Relaxed structures from a DFT study of Fe on Ga's site at the Ga core of the 30° Shockley partial in GaAs (F-43m)

They can include metastable forms and reference structures, such as a clean host or a free molecule. Learned potentials proposed many of the starting structures, and made any amorphous part.

The defect in the dipole's cell (As288FeGa287, charge +1, net moment 4 μB), relaxed in r2SCAN:
576
Lattice="21.4436 -19.6645 0.9696 20.3312 19.6645 -0.8532 0 0 16.0337" pbc="T T T"
As 12.494 9.404 -0.355
Ga 28.723 10.223 -0.288
As 17.197 6.133 -0.181
Ga 26.453 6.944 -0.192
As 19.488 9.397 -0.165
As 26.425 9.393 -0.206
Ga 14.827 10.217 -0.237
Ga 21.804 10.21 -0.157
As 14.852 12.68 -0.217
Ga 24.114 13.479 -0.153
As 21.912 2.852 -0.06
Ga 17.263 3.683 -0.112
Ga 24.213 3.672 -0.079
As 24.151 6.124 -0.143
Ga 19.516 6.944 -0.146
As 21.804 12.664 -0.128
Ga 17.184 13.492 -0.143
As 17.246 15.949 -0.068
As 24.137 15.933 -0.083
Ga 19.578 16.782 -0.034
As 12.972 -0.456 0.144
Ga 15.218 0.414 0.058
Ga 22.031 0.401 0.057
Ga 12.989 -2.916 0.287
Ga 26.845 -2.87 0.262
As 29.289 -6.947 0.413
As 31.633 -3.602 0.423
Ga 10.73 -6.303 0.468
Ga 31.617 -6.083 0.509
As 10.758 -3.895 0.475
As 8.393 -7.008 0.593
Ga 6.1 -2.9 0.716
Ga 33.99 -2.804 0.843
As 6.14 -0.426 0.853
Ga 3.902 0.444 0.955
As 41.203 -0.418 1.076
Ga 38.908 0.417 1.122
As 34.14 -0.355 1.225
As 4.222 2.885 1.197
Ga 6.583 3.686 1.266
As 6.637 6.143 1.37
Ga 34.485 3.753 1.49
As 34.527 6.194 1.528
Ga 8.982 6.926 1.561
Ga 11.328 10.247 1.624
As 11.429 2.809 1.685
As 32.184 3.005 1.682
As 13.691 6.129 1.725
Ga 29.896 7.018 1.69
As 29.888 9.451 1.702
As 9.582 -0.621 1.762
Ga 13.745 3.673 1.802
As 27.617 6.142 1.805
Ga 16.018 6.946 1.807
As 16.001 9.402 1.78
As 22.961 9.391 1.844
Ga 18.325 10.215 1.835
Ga 25.269 10.206 1.808
As 25.262 12.656 1.834
As 18.436 2.858 1.918
As 25.377 2.857 1.932
Ga 20.746 3.673 1.932
Ga 27.67 3.687 1.874
As 20.68 6.125 1.868
Ga 22.991 6.939 1.861
As 18.339 12.672 1.863
Ga 20.659 13.489 1.886
Ga 23.026 16.776 1.949
As 30.025 -0.413 2.008
As 20.709 15.945 1.962
As 16.284 -0.413 2.119
As 23.201 -0.422 2.075
Ga 11.766 0.396 2.077
Ga 18.583 0.41 2.078
Ga 25.489 0.405 2.057
As 18.726 -16.786 2.19
Ga 21.041 -15.955 2.163
As 21.106 -13.501 2.245
As 21.039 -3.686 2.198
Ga 16.412 -2.865 2.22
Ga 23.349 -2.873 2.206
Ga 16.499 -12.662 2.304
Ga 23.427 -12.684 2.259
As 16.502 -10.215 2.331
As 23.448 -10.228 2.29
Ga 18.811 -9.402 2.289
Ga 25.773 -9.418 2.336
As 18.788 -6.951 2.275
As 25.764 -6.961 2.314
Ga 21.099 -6.138 2.262
As 14.119 -3.7 2.307
As 28.045 -3.686 2.304
Ga 30.361 -2.829 2.345
Ga 14.158 -6.153 2.351
Ga 28.088 -6.143 2.389
Ga 9.556 -3.009 2.405
Ga 32.158 0.658 2.359
As 30.449 -10.263 2.49
Ga 11.875 -9.431 2.467
As 11.862 -6.991 2.495
As 32.792 -6.941 2.544
Ga 7.234 -6.201 2.613
Ga 35.132 -6.152 2.745
As 7.25 -3.756 2.666
Ga 7.492 0.414 2.743
As 35.189 -3.692 2.819
Ga 37.545 -2.888 2.916
As 2.831 -0.423 2.961
Ga 0.548 0.424 3.01
As 37.784 -0.433 3.116
Ga 35.505 0.376 3.183
As 7.797 2.827 3.259
As 35.619 2.861 3.438
Ga 10.171 3.585 3.61
As 10.164 6.07 3.598
Ga 33.379 6.999 3.552
Ga 31.081 3.855 3.698
As 31.051 6.268 3.685
Ga 12.493 6.927 3.704
As 12.495 9.401 3.653
Ga 28.732 10.234 3.725
As 17.191 6.127 3.829
Ga 26.46 6.954 3.813
As 19.489 9.397 3.843
As 26.43 9.404 3.803
Ga 14.827 10.215 3.772
As 14.849 12.678 3.791
As 14.929 2.855 3.85
As 21.919 2.856 3.95
As 28.842 2.866 3.862
Ga 17.255 3.673 3.901
Ga 24.219 3.675 3.928
As 24.157 6.128 3.866
Ga 19.512 6.942 3.863
Ga 21.806 10.213 3.851
As 21.815 12.67 3.879
Ga 17.181 13.486 3.87
Ga 24.129 13.49 3.855
As 24.179 15.948 3.923
Ga 28.914 0.388 4.031
As 17.238 15.943 3.951
Ga 19.566 16.775 3.98
As 19.768 -0.416 4.08
As 26.632 -0.422 4.09
Ga 15.061 0.411 4.092
Ga 22.06 0.406 4.072
As 22.186 -16.781 4.159
Ga 17.581 -15.956 4.212
Ga 24.515 -15.951 4.176
As 17.579 -3.687 4.222
As 24.529 -3.693 4.233
Ga 19.88 -2.867 4.194
As 12.735 -0.434 4.199
As 17.642 -13.499 4.289
As 24.585 -13.497 4.265
Ga 19.953 -12.678 4.258
Ga 26.917 -12.686 4.333
As 19.966 -10.223 4.29
Ga 15.351 -9.405 4.347
Ga 22.283 -9.408 4.29
As 15.329 -6.959 4.34
As 22.265 -6.954 4.275
Ga 17.632 -6.138 4.281
Ga 24.586 -6.146 4.302
Ga 12.941 -2.882 4.3
Ga 26.844 -2.869 4.271
As 13.051 -10.233 4.434
As 26.95 -10.224 4.354
As 29.298 -6.938 4.416
As 31.658 -3.588 4.413
Ga 29.285 -9.412 4.465
Ga 10.67 -6.136 4.486
Ga 31.627 -6.074 4.508
As 10.637 -3.658 4.499
As 8.382 -6.985 4.606
Ga 6.168 -2.902 4.719
Ga 34.042 -2.853 4.829
As 6.412 -0.438 4.813
Ga 4.086 0.418 4.929
Ga 32.26 0.655 4.854
As 41.166 -0.424 5.106
As 34.389 -0.431 5.216
Ga 38.888 0.422 5.159
As 4.249 2.874 5.196
Ga 6.597 3.677 5.259
As 6.647 6.138 5.366
Ga 34.519 3.769 5.46
As 34.541 6.205 5.532
As 32.241 2.979 5.639
Ga 8.987 6.927 5.561
Ga 11.328 10.249 5.629
As 11.387 2.786 5.716
As 13.678 6.113 5.739
Ga 29.901 7.013 5.711
As 29.89 9.447 5.717
Ga 13.725 3.65 5.819
Ga 27.672 3.689 5.845
As 27.618 6.143 5.812
Ga 16.009 6.936 5.816
As 15.997 9.394 5.788
Ga 18.323 10.209 5.844
Ga 25.266 10.202 5.817
As 25.255 12.651 5.849
As 18.439 2.859 5.924
As 25.381 2.858 5.94
Ga 20.748 3.675 5.939
As 20.68 6.127 5.875
Ga 22.991 6.94 5.867
As 22.958 9.391 5.853
As 18.341 12.667 5.871
Ga 20.662 13.488 5.891
Ga 23.033 16.782 5.945
As 30.265 -0.346 5.996
As 20.716 15.945 5.964
As 16.304 -0.419 6.068
As 23.211 -0.419 6.102
Ga 18.594 0.411 6.054
Ga 25.505 0.407 6.083
As 18.725 -16.782 6.198
Ga 21.041 -15.949 6.174
As 21.045 -3.682 6.214
Ga 16.412 -2.87 6.213
Ga 23.356 -2.87 6.219
As 21.106 -13.495 6.254
Ga 16.512 -12.656 6.308
Ga 23.426 -12.673 6.268
As 16.507 -10.209 6.343
As 23.452 -10.218 6.298
Ga 18.816 -9.398 6.3
Ga 25.779 -9.407 6.346
As 18.791 -6.947 6.289
As 25.777 -6.947 6.321
Ga 14.162 -6.157 6.345
Ga 21.103 -6.135 6.274
As 14.12 -3.706 6.285
As 28.078 -3.662 6.302
Ga 30.399 -2.787 6.329
Ga 11.627 0.385 6.273
Ga 11.877 -9.436 6.437
As 11.865 -6.997 6.435
Ga 28.106 -6.126 6.392
As 30.451 -10.262 6.495
As 32.791 -6.938 6.55
Ga 7.226 -6.21 6.636
Ga 9.523 -3.006 6.624
As 7.224 -3.771 6.714
Ga 35.134 -6.164 6.761
As 35.191 -3.704 6.84
Ga 37.541 -2.885 6.936
As 2.87 -0.415 6.907
Ga 7.349 0.435 6.944
Ga 0.582 0.425 6.979
As 37.757 -0.425 7.163
Ga 35.492 0.458 7.214
As 9.516 -0.613 7.254
As 7.759 2.853 7.287
As 35.626 2.908 7.443
Ga 10.149 3.603 7.632
As 10.155 6.081 7.609
Ga 33.381 7.011 7.553
Ga 31.085 3.757 7.656
As 31.077 6.2 7.683
Ga 12.489 6.931 7.712
As 12.494 9.405 7.661
Ga 28.722 10.225 7.734
As 17.195 6.135 7.837
Ga 26.454 6.943 7.82
As 26.425 9.392 7.812
Ga 14.829 10.21 7.782
As 14.855 12.671 7.802
As 14.949 2.853 7.857
As 28.827 2.891 7.865
Ga 17.261 3.684 7.905
Ga 24.216 3.675 7.933
As 24.151 6.126 7.874
Ga 19.514 6.945 7.871
As 19.487 9.398 7.853
Ga 21.803 10.211 7.861
As 21.804 12.665 7.891
Ga 17.186 13.486 7.878
Ga 24.113 13.48 7.865
As 24.136 15.934 7.936
Ga 29.031 0.45 7.97
As 21.915 2.854 7.957
As 17.251 15.945 7.959
Ga 19.584 16.779 7.988
As 19.733 -0.412 8.094
As 26.734 -0.41 8.08
Ga 15.214 0.415 8.076
Ga 22.036 0.403 8.083
As 22.195 -16.78 8.161
Ga 24.525 -15.953 8.176
Ga 17.604 -15.945 8.225
As 17.564 -3.681 8.231
As 24.552 -3.68 8.24
Ga 19.869 -2.863 8.202
As 12.969 -0.456 8.161
As 17.648 -13.491 8.298
As 24.589 -13.498 8.265
Ga 19.96 -12.673 8.268
Ga 26.923 -12.695 8.334
As 19.974 -10.218 8.298
Ga 22.29 -9.403 8.3
As 22.277 -6.948 8.283
Ga 17.622 -6.133 8.29
Ga 24.598 -6.136 8.309
Ga 12.988 -2.916 8.305
Ga 26.875 -2.863 8.273
As 13.031 -10.209 8.442
As 26.952 -10.23 8.36
Ga 15.342 -9.402 8.355
As 15.315 -6.953 8.35
As 29.294 -6.941 8.425
As 31.638 -3.6 8.42
Ga 29.284 -9.417 8.472
Ga 10.729 -6.302 8.485
Ga 31.624 -6.088 8.519
As 10.757 -3.894 8.492
As 8.392 -7.006 8.614
Ga 6.099 -2.898 8.735
Ga 34.002 -2.885 8.834
As 6.139 -0.425 8.873
Ga 3.901 0.445 8.977
As 41.227 -0.422 9.106
As 34.29 -0.422 9.177
Ga 38.943 0.422 9.159
As 4.22 2.886 9.215
Ga 6.583 3.686 9.282
As 6.636 6.143 9.387
Ga 34.551 3.779 9.486
As 34.538 6.211 9.538
Ga 8.982 6.925 9.577
Ga 11.327 10.245 9.64
Ga 32.233 0.663 9.721
As 11.428 2.809 9.701
As 32.232 3.049 9.699
As 13.689 6.13 9.742
Ga 29.909 6.997 9.7
As 29.893 9.435 9.716
As 9.581 -0.62 9.78
Ga 13.744 3.674 9.819
As 27.621 6.143 9.818
Ga 16.017 6.946 9.826
As 16 9.403 9.802
Ga 25.268 10.205 9.824
As 18.434 2.859 9.934
As 25.382 2.857 9.943
Ga 20.745 3.675 9.947
Ga 27.668 3.692 9.876
As 20.679 6.127 9.884
Ga 22.989 6.941 9.877
As 22.96 9.393 9.861
Ga 18.325 10.214 9.855
As 18.338 12.671 9.886
As 25.262 12.656 9.851
Ga 20.659 13.489 9.905
As 20.709 15.945 9.985
Ga 23.026 16.776 9.969
As 16.28 -0.413 10.135
As 23.237 -0.417 10.086
As 30.13 -0.407 10.086
Ga 11.765 0.396 10.094
Ga 18.578 0.411 10.094
Ga 25.54 0.407 10.064
As 18.738 -16.781 10.21
Ga 21.052 -15.95 10.183
As 21.049 -3.681 10.213
Ga 16.411 -2.865 10.236
Ga 23.362 -2.868 10.221
As 21.111 -13.496 10.263
Ga 16.515 -12.655 10.318
Ga 23.432 -12.679 10.276
As 16.507 -10.209 10.346
As 23.454 -10.222 10.307
Ga 18.817 -9.397 10.305
As 25.775 -6.951 10.33
As 18.793 -6.946 10.291
Ga 21.105 -6.133 10.277
As 14.118 -3.702 10.324
As 28.073 -3.671 10.321
Ga 25.779 -9.411 10.353
Ga 14.157 -6.154 10.367
Ga 28.102 -6.135 10.405
Ga 9.556 -3.008 10.423
Ga 30.413 -2.86 10.383
As 30.448 -10.263 10.506
Ga 11.876 -9.434 10.48
As 11.862 -6.994 10.51
As 32.788 -6.942 10.563
Ga 7.233 -6.198 10.631
As 7.25 -3.755 10.684
Ga 35.132 -6.167 10.765
As 35.185 -3.706 10.84
Ga 7.493 0.415 10.761
Ga 37.537 -2.888 10.935
As 2.832 -0.424 10.987
Ga 0.549 0.424 11.043
As 37.758 -0.425 11.129
Ga 35.497 0.448 11.212
As 7.797 2.828 11.276
As 35.625 2.905 11.47
Ga 10.171 3.586 11.627
As 10.164 6.07 11.615
Ga 33.384 6.994 11.571
Ga 31.054 3.81 11.743
As 31.063 6.233 11.694
Ga 12.493 6.928 11.721
As 12.493 9.403 11.672
Ga 28.735 10.229 11.737
As 17.19 6.127 11.846
Ga 26.459 6.954 11.828
As 26.431 9.403 11.818
Ga 14.825 10.219 11.793
As 14.843 12.684 11.817
As 14.928 2.855 11.866
As 28.815 2.882 11.886
Ga 17.254 3.673 11.917
Ga 24.217 3.677 11.94
As 24.157 6.128 11.879
Ga 19.511 6.941 11.88
As 19.489 9.396 11.861
Ga 21.806 10.213 11.869
As 21.816 12.669 11.897
Ga 17.175 13.492 11.889
Ga 24.129 13.489 11.872
As 24.181 15.948 11.942
As 21.918 2.855 11.961
As 17.227 15.951 11.973
Ga 19.558 16.778 11.999
As 19.77 -0.416 12.088
As 26.685 -0.416 12.1
Ga 15.059 0.411 12.108
Ga 22.063 0.405 12.073
Ga 28.974 0.434 12.103
As 22.186 -16.78 12.182
Ga 24.516 -15.951 12.196
Ga 17.602 -15.945 12.236
As 17.579 -3.687 12.236
As 24.54 -3.686 12.247
Ga 19.881 -2.867 12.207
As 12.734 -0.435 12.216
As 17.647 -13.49 12.309
As 24.584 -13.497 12.284
Ga 19.959 -12.673 12.276
Ga 26.917 -12.687 12.35
As 19.969 -10.218 12.307
Ga 22.286 -9.405 12.307
As 22.27 -6.95 12.291
Ga 17.633 -6.139 12.296
Ga 24.591 -6.142 12.318
Ga 12.941 -2.883 12.316
Ga 26.86 -2.868 12.291
As 13.049 -10.238 12.449
As 26.949 -10.227 12.372
Ga 15.351 -9.408 12.364
As 15.328 -6.961 12.355
As 29.292 -6.944 12.438
Ga 29.283 -9.417 12.483
Ga 10.671 -6.138 12.502
Ga 31.622 -6.09 12.536
As 10.638 -3.66 12.515
As 31.65 -3.606 12.461
As 8.384 -6.99 12.62
Ga 6.169 -2.901 12.736
Ga 34.028 -2.857 12.841
As 6.415 -0.437 12.832
Ga 4.089 0.417 12.95
As 34.278 -0.414 13.13
As 41.136 -0.421 13.127
Ga 38.846 0.42 13.193
As 4.25 2.874 13.214
Ga 6.598 3.676 13.276
As 6.647 6.137 13.384
Ga 34.513 3.792 13.508
Fe 32.215 0.658 13.602
As 34.54 6.223 13.559
Ga 8.987 6.926 13.579
Ga 11.327 10.247 13.649
As 11.387 2.786 13.733
As 32.22 3.03 13.699
Ga 29.904 7.002 13.725
As 29.891 9.439 13.726
Ga 13.725 3.65 13.836
As 13.678 6.113 13.756
As 27.615 6.148 13.827
Ga 16.009 6.936 13.834
As 15.997 9.396 13.806
Ga 25.267 10.201 13.833
As 18.44 2.858 13.939
Ga 27.654 3.698 13.89
As 20.681 6.125 13.891
Ga 22.992 6.938 13.883
As 22.959 9.389 13.869
Ga 18.323 10.211 13.86
As 25.257 12.649 13.864
As 18.34 12.669 13.887
Ga 20.661 13.489 13.907
As 25.369 2.856 13.953
Ga 20.749 3.673 13.953
As 20.714 15.945 13.98
Ga 23.031 16.782 13.961
As 16.305 -0.42 14.082
As 23.201 -0.422 14.1
As 30.145 -0.402 14.119
Ga 18.596 0.409 14.065
Ga 25.492 0.403 14.079
As 18.718 -16.784 14.226
Ga 21.036 -15.952 14.195
As 21.042 -3.684 14.227
Ga 16.412 -2.871 14.229
Ga 23.353 -2.872 14.231
As 21.101 -13.498 14.273
Ga 23.422 -12.678 14.286
Ga 16.515 -12.65 14.331
As 23.446 -10.224 14.315
Ga 18.817 -9.396 14.317
As 25.764 -6.96 14.34
As 18.79 -6.946 14.305
Ga 21.101 -6.136 14.289
As 14.12 -3.707 14.301
As 28.051 -3.689 14.331
Ga 11.629 0.385 14.29
As 16.507 -10.205 14.362
Ga 25.772 -9.416 14.364
Ga 14.162 -6.159 14.361
Ga 28.09 -6.147 14.416
Ga 30.37 -2.84 14.389
As 30.45 -10.263 14.513
Ga 11.876 -9.44 14.455
As 11.865 -7 14.451
As 32.786 -6.941 14.576
Ga 7.228 -6.212 14.65
Ga 9.524 -3.007 14.64
As 7.226 -3.772 14.73
Ga 35.122 -6.144 14.784
As 35.163 -3.678 14.874
As 2.862 -0.415 14.921
Ga 37.515 -2.872 14.954
Ga 0.571 0.424 14.992
Ga 7.353 0.435 14.96
As 37.656 -0.409 15.176
Ga 35.342 0.444 15.247
As 9.518 -0.614 15.27
As 7.76 2.854 15.304
As 35.594 2.898 15.479
Ga 10.15 3.603 15.65
As 10.155 6.082 15.626
Ga 33.368 7.01 15.586
Ga 31.061 3.777 15.726
As 31.058 6.216 15.714
Ga 12.49 6.931 15.73
As 14.951 2.852 15.873
As 28.805 2.883 15.888
Ga 28.907 0.432 16.031
As 19.729 -0.414 16.105
As 26.637 -0.422 16.101
As 22.193 -16.782 16.179
Ga 17.575 -15.954 16.248
Ga 24.523 -15.955 16.193
As 17.562 -3.682 16.247
Ga 19.867 -2.865 16.217
As 17.638 -13.498 16.32
As 24.587 -13.501 16.283
Ga 19.95 -12.679 16.287
As 19.967 -10.224 16.316
Ga 22.283 -9.41 16.318
As 22.267 -6.956 16.3
Ga 17.621 -6.135 16.307
Ga 24.585 -6.146 16.328
As 24.53 -3.692 16.257
Ga 26.921 -12.698 16.352
As 26.949 -10.235 16.378
Ga 15.339 -9.403 16.375
As 15.313 -6.953 16.368
As 13.028 -10.209 16.462
Ga 29.282 -9.42 16.491
